Relaxed surfaces of Rb2K4Mg3Si3Te6Se6 (P-421m)

Miller indices refer to the conventional cell with roughly a = 8.3 Å, c = 20.6 Å. A slab's termination, or an adsorbate's site, needn't be the most stable one. Unless it was free, the lattice is the bulk crystal's, which may come from another functional.

A (100) slab (16 K, 12 Mg, 8 Rb, 24 Se, 12 Si and 24 Te atoms), relaxed in r2SCAN+rVV10:
96
Lattice="8.3468 0 0 0 20.5544 0 0 0 31.2361" pbc="T T F"
Te 6.992 20.312 7.721
Te 1.415 3.927 7.823
Te 1.464 17.169 7.8
Se 6.931 6.789 8.201
Se 1.297 10.531 8.21
Se 6.985 13.3 8.178
Mg 0.038 1.808 9.083
K 4.197 1.807 9.224
Mg 0.049 15.184 9.235
Si 0.054 18.775 9.154
Si 8.326 5.379 9.325
Rb 4.115 8.617 9.436
Mg 8.307 8.649 9.374
Si 8.314 11.926 9.437
K 4.305 15.275 9.436
K 4.208 18.801 9.354
K 4.164 5.321 9.636
Rb 4.13 11.966 9.633
Te 6.993 17.232 10.624
Te 1.432 20.393 10.568
Te 6.976 3.676 10.665
Se 1.276 6.761 10.654
Se 7.027 10.483 10.714
Se 1.256 13.403 10.686
Te 5.573 0.211 12.087
Te 2.774 3.344 12.126
Te 2.799 16.796 12.126
Se 5.413 7.198 12.299
Se 2.883 10.067 12.32
Se 5.456 13.797 12.299
K 8.34 15.258 13.447
K 0.037 18.806 13.446
K 0.008 1.758 13.474
Si 4.189 1.779 13.531
K 8.302 5.284 13.479
Rb 8.326 8.597 13.513
Rb 8.344 11.955 13.531
Mg 4.206 18.777 13.543
Mg 4.132 5.352 13.606
Si 4.153 8.632 13.593
Mg 4.17 11.93 13.618
Si 4.17 15.212 13.57
Te 2.783 0.204 14.94
Se 2.852 7.212 14.86
Se 5.457 10.045 14.859
Se 2.863 13.826 14.857
Te 5.589 3.347 14.953
Te 5.599 16.789 14.955
Te 1.425 3.765 16.282
Te 1.416 17.208 16.284
Te 6.957 20.351 16.296
Se 7.036 6.728 16.38
Se 1.283 10.509 16.377
Se 7.026 13.343 16.376
Mg 8.343 8.624 17.618
Si 8.327 11.923 17.643
Mg 8.305 15.202 17.63
Mg 0.033 1.777 17.693
Si 8.343 5.342 17.666
Rb 4.171 8.6 17.705
Rb 4.153 11.957 17.723
Si 0.015 18.775 17.705
K 4.211 1.748 17.79
K 4.167 5.297 17.789
K 4.129 15.27 17.757
K 4.181 18.796 17.762
Se 1.282 6.758 18.937
Se 7.057 10.488 18.916
Se 1.24 13.356 18.938
Te 6.973 3.758 19.11
Te 6.948 17.21 19.11
Te 1.399 20.343 19.149
Se 2.853 10.071 20.522
Te 2.819 3.322 20.613
Se 5.429 7.151 20.55
Se 5.45 13.794 20.582
Te 2.803 16.879 20.571
Te 5.606 0.161 20.668
Rb 8.304 8.588 21.603
K 8.337 15.234 21.6
K 0.132 5.279 21.8
Si 4.14 8.628 21.799
Rb 8.289 11.937 21.8
K 0.035 1.753 21.882
Mg 4.134 11.906 21.862
Si 4.152 15.175 21.911
Mg 4.223 5.37 22.002
K 0.024 18.747 22.012
Si 4.227 1.779 22.082
Mg 4.211 18.746 22.153
Se 5.47 10.023 23.026
Se 2.757 13.766 23.035
Se 2.811 7.255 23.058
Te 5.638 3.385 23.436
Te 5.589 16.627 23.413
Te 2.819 0.242 23.515

A (203) slab (24 K, 18 Mg, 12 Rb, 36 Se, 18 Si and 36 Te atoms), relaxed in r2SCAN+rVV10 with the first 48 atoms held:
144
Lattice="8.3468 0 0 0 48.1348 0 0 0 25.6433" pbc="T T F"
Se 7.064 5.545 11.536
Te 6.943 37.831 11.514
Te 5.577 14.121 11.732
Se 7.056 21.831 11.673
Se 5.464 30.004 11.765
Si 0 3.661 11.89
Rb 4.173 3.689 11.908
K 0 11.696 11.898
Mg 4.173 11.683 11.89
Mg 4.173 27.735 11.895
Rb 0 27.756 11.908
Si 0 35.748 11.889
K 4.173 35.763 11.898
Se 5.457 46.282 11.916
K 4.173 19.926 12.025
Si 0 19.965 12.048
Se 5.456 25.479 12.022
K 0 43.994 12.025
Te 5.579 9.251 12.054
Mg 4.173 44.04 12.053
Se 7.064 1.782 12.248
Te 5.581 41.595 12.212
Te 6.939 33.67 12.272
Te 6.942 17.882 12.425
Te 2.768 32.609 13.218
Se 2.891 0.574 13.395
Te 1.408 8.896 13.431
Te 2.765 16.821 13.372
Mg 0 6.452 13.591
K 4.173 6.498 13.618
Se 1.283 25.013 13.621
Si 4.173 30.526 13.595
K 0 30.565 13.618
Te 1.405 41.241 13.589
Se 1.283 4.21 13.727
K 0 14.728 13.745
Rb 4.173 22.735 13.736
Mg 0 22.757 13.749
K 4.173 38.796 13.745
Rb 0 46.803 13.736
Si 4.173 14.743 13.755
Mg 0 38.809 13.753
Si 4.173 46.831 13.753
Se 1.291 20.488 13.878
Te 1.404 36.371 13.912
Se 2.882 28.661 13.97
Te 2.77 12.66 14.129
Se 2.89 44.946 14.108
K 8.142 19.806 7.092
Rb 4.513 27.946 7.441
Rb 7.946 4.945 7.946
Te 6.886 16.155 7.905
Se 6.535 31.614 7.873
K 0.039 37.466 7.912
Te 4.942 19.69 7.955
Te 5.691 40.393 8.106
K 4.203 13.503 8.193
Se 6.869 48.076 8.19
Se 5.511 8.033 8.27
Se 5.366 24.561 8.326
Te 5.599 35.346 8.347
K 4.234 45.703 8.299
Se 5.061 3.484 8.433
Te 7.219 11.902 8.378
Se 7.636 28.011 8.502
Te 7.228 44.066 8.542
Si 7.987 14.125 8.736
Mg 4.486 5.764 8.871
Mg 4.706 22.153 8.898
Si 7.814 30.126 8.871
Si 7.909 46.297 8.971
Mg 5.063 37.847 9.145
Mg 7.57 33.442 9.494
Te 2.778 10.698 9.613
Te 2.807 43.026 9.758
K 3.92 32.407 9.864
Te 1.463 35.202 9.905
K 8.328 8.466 10.045
Si 4.194 8.645 10.031
Te 1.457 19.473 10.022
Rb 0.003 24.579 10.034
Se 2.751 26.748 9.959
Rb 4.111 0.824 10.118
Mg 8.257 1.031 10.136
Se 1.343 3.138 10.11
K 4.223 17.09 10.099
Si 4.266 40.99 10.121
Mg 0.023 17.126 10.2
Si 4.143 24.951 10.233
Se 0.913 31.004 10.241
K 0.04 40.905 10.213
Te 1.48 14.651 10.284
Se 1.258 46.841 10.303
Te 2.826 38.908 10.437
Se 2.84 6.836 10.497
Se 2.983 23.001 10.58
Se 7.157 27.49 15.064
Se 7.013 43.656 15.146
Te 6.999 11.583 15.206
Se 5.432 3.651 15.34
K 4.213 9.586 15.43
Se 5.086 19.487 15.402
Si 8.317 25.54 15.41
Mg 4.196 33.366 15.443
Te 5.653 35.84 15.359
Mg 4.084 1.326 15.507
Rb 8.284 1.533 15.526
Si 0.093 9.501 15.523
K 0.05 33.402 15.544
Se 5.516 47.353 15.534
Rb 4.177 25.913 15.609
Te 5.63 31.018 15.622
Si 0.02 41.846 15.613
K 4.155 42.025 15.598
Te 5.636 15.29 15.738
Se 6.924 23.743 15.685
K 8.093 18.084 15.78
Te 6.98 7.465 15.885
Te 6.952 39.793 16.03
Mg 3.397 17.05 16.149
Mg 0.89 12.644 16.499
Si 3.735 4.195 16.673
Mg 0.533 28.338 16.745
Si 3.641 20.366 16.772
Mg 0.312 44.727 16.772
Si 3.814 36.366 16.908
Te 3.055 6.425 17.101
Se 3.463 22.48 17.142
Se 0.888 47.007 17.211
K 0.06 4.789 17.344
Te 1.426 15.145 17.296
Se 1.193 25.93 17.318
Te 3.046 38.59 17.265
Se 1.337 42.459 17.373
Se 2.695 2.415 17.453
Te 1.517 10.099 17.538
K 0.03 36.988 17.451
K 4.212 13.026 17.731
Te 0.768 30.802 17.688
Te 2.712 34.337 17.739
Rb 3.773 45.547 17.698
Se 2.362 18.877 17.771
Rb 0.34 22.545 18.202
K 3.969 30.686 18.552

A (210) slab (24 K, 18 Mg, 12 Rb, 36 Se, 18 Si and 36 Te atoms), relaxed in r2SCAN+rVV10 with the first 54 atoms held:
144
Lattice="18.6641 0 0 0 20.5544 0 0 0 29.0042" pbc="T T F"
Te 3.755 3.369 12.335
Se 3.587 10.06 12.279
Te 3.752 16.772 12.334
Te 5.582 20.346 12.944
Se 5.734 6.763 12.994
Se 5.744 13.337 12.998
Se 1.293 7.217 13.427
Se 1.289 13.791 13.437
Te 1.239 0.209 13.589
Te 13.693 0.209 13.555
Mg 7.466 1.79 13.572
K 16.798 1.775 13.572
K 16.798 5.32 13.572
Si 7.466 5.365 13.572
Mg 7.466 8.634 13.572
Rb 16.798 8.609 13.572
Si 7.466 11.913 13.572
Rb 16.798 11.946 13.572
Mg 7.466 15.181 13.572
K 16.798 15.235 13.572
Si 7.466 18.761 13.572
K 16.798 18.779 13.572
Se 13.639 7.217 13.717
Se 13.642 13.791 13.706
Se 9.198 6.763 14.149
Se 9.187 13.337 14.146
Te 9.349 20.346 14.199
Te 11.176 3.369 14.809
Te 11.18 16.772 14.81
Se 11.344 10.06 14.865
Se 6.892 10.494 15.292
K 3.733 1.775 15.438
Si 13.065 1.793 15.438
Te 0.628 3.782 15.419
K 3.733 5.32 15.438
Mg 13.065 5.373 15.438
Rb 3.733 8.609 15.438
Si 13.065 8.642 15.438
Rb 3.733 11.946 15.438
Mg 13.065 11.921 15.438
K 3.733 15.235 15.438
Si 13.065 15.189 15.438
Te 0.63 17.186 15.416
K 3.733 18.779 15.438
Mg 13.065 18.764 15.438
Te 6.837 3.782 15.457
Te 6.836 17.186 15.461
Se 0.574 10.494 15.584
Se 14.786 10.06 16.012
Te 14.954 3.369 16.068
Te 14.95 16.772 16.067
Se 16.932 6.763 16.727
Se 16.942 13.337 16.731
Te 16.781 20.346 16.677
Te 15.453 3.92 7.844
Te 15.457 17.204 7.803
Se 15.432 10.518 8.197
K 18.281 1.791 8.261
Rb 18.186 8.577 8.391
K 0.038 18.735 8.392
Rb 18.602 11.912 8.494
K 18.232 15.222 8.519
K 18.63 5.317 8.588
Te 12.845 20.294 8.962
Se 13.002 6.751 9.342
Se 13.013 13.272 9.278
Mg 14.664 1.79 9.621
Te 2.455 0.333 9.721
Mg 14.671 15.189 9.717
Si 14.731 18.77 9.675
Si 14.74 5.364 9.828
Se 2.253 7.297 9.931
Mg 14.688 8.638 9.887
Si 14.753 11.925 9.885
Se 2.227 13.883 9.931
Te 16.567 20.385 10.376
Se 16.448 6.771 10.489
Se 16.434 13.416 10.459
Te 18.653 3.397 11.192
Se 0.133 10.15 11.241
Te 0.008 16.946 11.23
Te 14.202 3.67 11.629
Se 14.243 10.495 11.61
Te 14.177 17.203 11.59
Si 1.9 1.806 11.73
K 11.084 1.758 11.701
Te 8.108 3.807 11.674
Mg 2.017 5.431 11.744
Si 1.863 8.685 11.742
Mg 2.006 11.981 11.743
Te 8.096 17.203 11.672
Mg 2.104 18.881 11.718
Rb 11.092 8.596 11.819
Si 1.854 15.246 11.75
K 11.17 15.248 11.812
K 11.186 18.814 11.794
Se 8.118 10.498 11.894
Rb 11.221 11.953 11.93
K 11.257 5.322 11.965
Se 12.391 7.222 17.113
Rb 9.266 8.602 17.085
Se 12.361 13.794 17.106
K 9.274 15.227 17.077
K 9.356 1.789 17.206
K 9.453 5.287 17.153
Rb 9.412 11.922 17.205
Te 12.459 0.231 17.341
Mg 18.476 1.878 17.3
Si 18.652 5.401 17.267
Mg 18.513 8.693 17.252
Si 0 11.964 17.259
Mg 18.477 15.268 17.28
K 9.478 18.735 17.297
Si 18.651 18.791 17.284
Te 6.416 0.134 17.448
Se 6.26 7.153 17.446
Se 6.331 13.784 17.459
Se 1.739 6.835 17.743
Se 1.719 13.456 17.756
Te 1.86 20.436 17.858
Te 4.008 3.301 18.548
Se 4.029 10.077 18.537
Te 4.039 16.89 18.52
Si 5.717 8.615 19.141
Se 18.229 10.578 19.053
Mg 5.88 5.343 19.23
Mg 5.802 11.899 19.161
Si 5.804 15.184 19.202
Si 5.87 1.757 19.314
Te 18.113 3.91 19.278
Te 18.109 17.292 19.278
Mg 5.961 18.753 19.405
Se 7.441 9.988 19.726
Te 7.722 3.343 19.982
Te 7.725 16.633 19.985
K 1.961 15.211 20.39
K 2.355 5.304 20.494
Rb 1.802 8.55 20.514
K 1.865 1.748 20.635
Rb 2.241 11.91 20.604
K 2.295 18.757 20.712
Se 5.015 7.233 20.844
Se 5.02 13.785 20.842
Te 5.134 0.258 21.237

A (001) slab (8 K, 6 Mg, 4 Rb, 12 Se, 6 Si and 12 Te atoms), relaxed in r2SCAN+rVV10:
48
Lattice="8.3468 0 0 0 8.3468 0 0 0 36.0368" pbc="T T F"
Te 1.432 2.742 7.893
Te 6.915 5.605 7.893
K 0 0 9.21
K 4.173 4.173 9.21
Si 0 4.173 9.346
Mg 4.173 0 9.96
Te 6.924 2.751 10.994
Te 1.423 5.596 10.994
Te 2.735 1.438 11.639
Te 5.612 6.909 11.639
K 0 0 13.017
Mg 0 4.173 13.003
K 4.173 4.173 13.017
Si 4.173 0 13.233
Se 5.473 1.3 14.593
Se 2.874 7.047 14.593
Se 1.279 2.895 14.888
Se 7.068 5.452 14.888
Rb 0 0 16.337
Si 0 4.173 16.318
Rb 4.173 4.173 16.337
Mg 4.173 0 16.448
Se 7.065 2.891 17.742
Se 1.282 5.455 17.742
Se 2.891 1.282 18.295
Se 5.455 7.065 18.295
Mg 0 4.173 19.589
Rb 0 0 19.7
Si 4.173 0 19.718
Rb 4.173 4.173 19.7
Se 5.452 1.279 21.149
Se 2.895 7.068 21.149
Se 1.3 2.874 21.444
Se 7.047 5.473 21.444
Si 0 4.173 22.804
K 0 0 23.02
Mg 4.173 0 23.034
K 4.173 4.173 23.02
Te 6.909 2.735 24.398
Te 1.438 5.612 24.398
Te 2.751 1.423 25.043
Te 5.596 6.924 25.043
Mg 0 4.173 26.077
Si 4.173 0 26.691
K 0 0 26.827
K 4.173 4.173 26.827
Te 5.605 1.432 28.144
Te 2.742 6.915 28.144

A (100) slab (24 K, 18 Mg, 12 Rb, 36 Se, 18 Si and 36 Te atoms), relaxed in r2SCAN+rVV10 with the first 60 atoms held:
144
Lattice="8.3468 0 0 0 20.5544 0 0 0 39.5829" pbc="T T F"
Se 2.89 7.217 14.815
Se 5.456 10.06 14.814
Se 2.882 13.791 14.822
Te 2.77 0.209 14.935
Te 5.581 3.369 14.939
Te 5.579 16.772 14.937
Te 1.405 3.782 16.3
Te 1.408 17.186 16.297
Te 6.943 20.346 16.301
Se 7.056 6.763 16.414
Se 1.283 10.494 16.422
Se 7.064 13.337 16.422
Mg 0 1.79 17.705
K 4.173 1.775 17.705
K 4.173 5.32 17.705
Si 0 5.365 17.705
Mg 0 8.634 17.705
Rb 4.173 8.609 17.705
Si 0 11.913 17.705
Rb 4.173 11.946 17.705
Mg 0 15.181 17.705
K 4.173 15.235 17.705
Si 0 18.761 17.705
K 4.173 18.779 17.705
Se 1.291 6.763 18.996
Se 7.064 10.494 18.987
Se 1.283 13.337 18.988
Te 6.942 3.782 19.11
Te 6.939 17.186 19.113
Te 1.404 20.346 19.108
Te 5.577 0.209 20.474
Te 2.765 3.369 20.47
Te 2.768 16.772 20.473
Se 5.457 7.217 20.595
Se 2.891 10.06 20.596
Se 5.464 13.791 20.587
K 0 1.775 21.878
Si 4.173 1.793 21.878
K 0 5.32 21.878
Mg 4.173 5.373 21.878
Rb 0 8.609 21.878
Si 4.173 8.642 21.878
Rb 0 11.946 21.878
Mg 4.173 11.921 21.878
K 0 15.235 21.878
Si 4.173 15.189 21.878
K 0 18.779 21.878
Mg 4.173 18.764 21.878
Se 2.89 7.217 23.161
Se 5.456 10.06 23.161
Se 2.882 13.791 23.169
Te 2.77 0.209 23.282
Te 5.581 3.369 23.286
Te 5.579 16.772 23.283
Te 1.405 3.782 24.646
Te 1.408 17.186 24.644
Te 6.943 20.346 24.648
Se 7.056 6.763 24.761
Se 1.283 10.494 24.769
Se 7.064 13.337 24.768
Te 6.988 20.309 7.723
Te 1.411 3.917 7.82
Te 1.459 17.165 7.798
Se 6.939 6.788 8.188
Se 1.293 10.526 8.199
Se 6.993 13.298 8.171
Mg 0.032 1.804 9.088
K 4.193 1.802 9.218
Mg 0.053 15.178 9.24
Si 0.05 18.771 9.157
Si 8.327 5.378 9.319
Rb 4.115 8.616 9.39
Mg 8.308 8.647 9.373
Si 8.317 11.922 9.433
K 4.306 15.277 9.416
K 4.204 18.799 9.359
K 4.164 5.321 9.614
Rb 4.133 11.966 9.594
Se 1.279 6.758 10.647
Te 6.991 17.225 10.626
Te 1.426 20.389 10.572
Te 6.972 3.679 10.662
Se 7.028 10.481 10.711
Se 1.261 13.394 10.683
Te 5.569 0.212 12.091
Te 2.766 3.346 12.116
Te 2.786 16.788 12.113
Se 5.442 7.208 12.255
Se 2.883 10.062 12.275
Se 5.47 13.799 12.265
Si 4.181 1.785 13.526
K 8.345 1.764 13.478
K 8.308 5.292 13.48
Mg 4.152 5.362 13.549
Si 4.172 8.64 13.543
Rb 8.343 8.598 13.536
Rb 0.007 11.95 13.549
Si 4.169 15.197 13.538
K 8.346 15.249 13.469
K 0.026 18.799 13.457
Mg 4.189 18.774 13.531
Mg 4.178 11.925 13.557
Si 8.343 5.357 26.045
Mg 0.005 8.63 26.026
Rb 4.18 8.605 26.034
Si 8.346 11.914 26.04
Rb 4.17 11.957 26.047
Mg 8.326 15.193 26.034
Mg 0.016 1.781 26.052
K 4.2 1.756 26.126
K 4.172 5.305 26.113
K 4.134 15.263 26.103
Si 0.007 18.769 26.057
K 4.172 18.79 26.105
Se 1.297 6.755 27.318
Se 7.056 10.492 27.308
Se 1.269 13.346 27.328
Te 6.959 3.766 27.47
Te 6.939 17.209 27.467
Te 1.396 20.342 27.492
Se 5.435 7.161 28.9
Se 2.854 10.073 28.872
Se 5.453 13.796 28.936
Te 2.798 16.875 28.921
Te 5.6 0.165 29.011
Te 2.818 3.329 28.957
Rb 8.307 8.589 29.989
K 8.337 15.234 29.969
Si 4.143 8.633 30.15
K 0.031 1.756 30.224
K 0.132 5.277 30.167
Mg 4.135 11.907 30.21
Rb 8.289 11.938 30.193
Mg 4.226 5.376 30.343
Si 4.153 15.177 30.264
Si 4.223 1.784 30.426
K 0.02 18.752 30.365
Mg 4.205 18.751 30.495
Se 2.82 7.257 31.412
Se 5.466 10.028 31.384
Se 2.766 13.767 31.395
Te 5.632 3.389 31.785
Te 5.584 16.637 31.763
Te 2.815 0.246 31.86
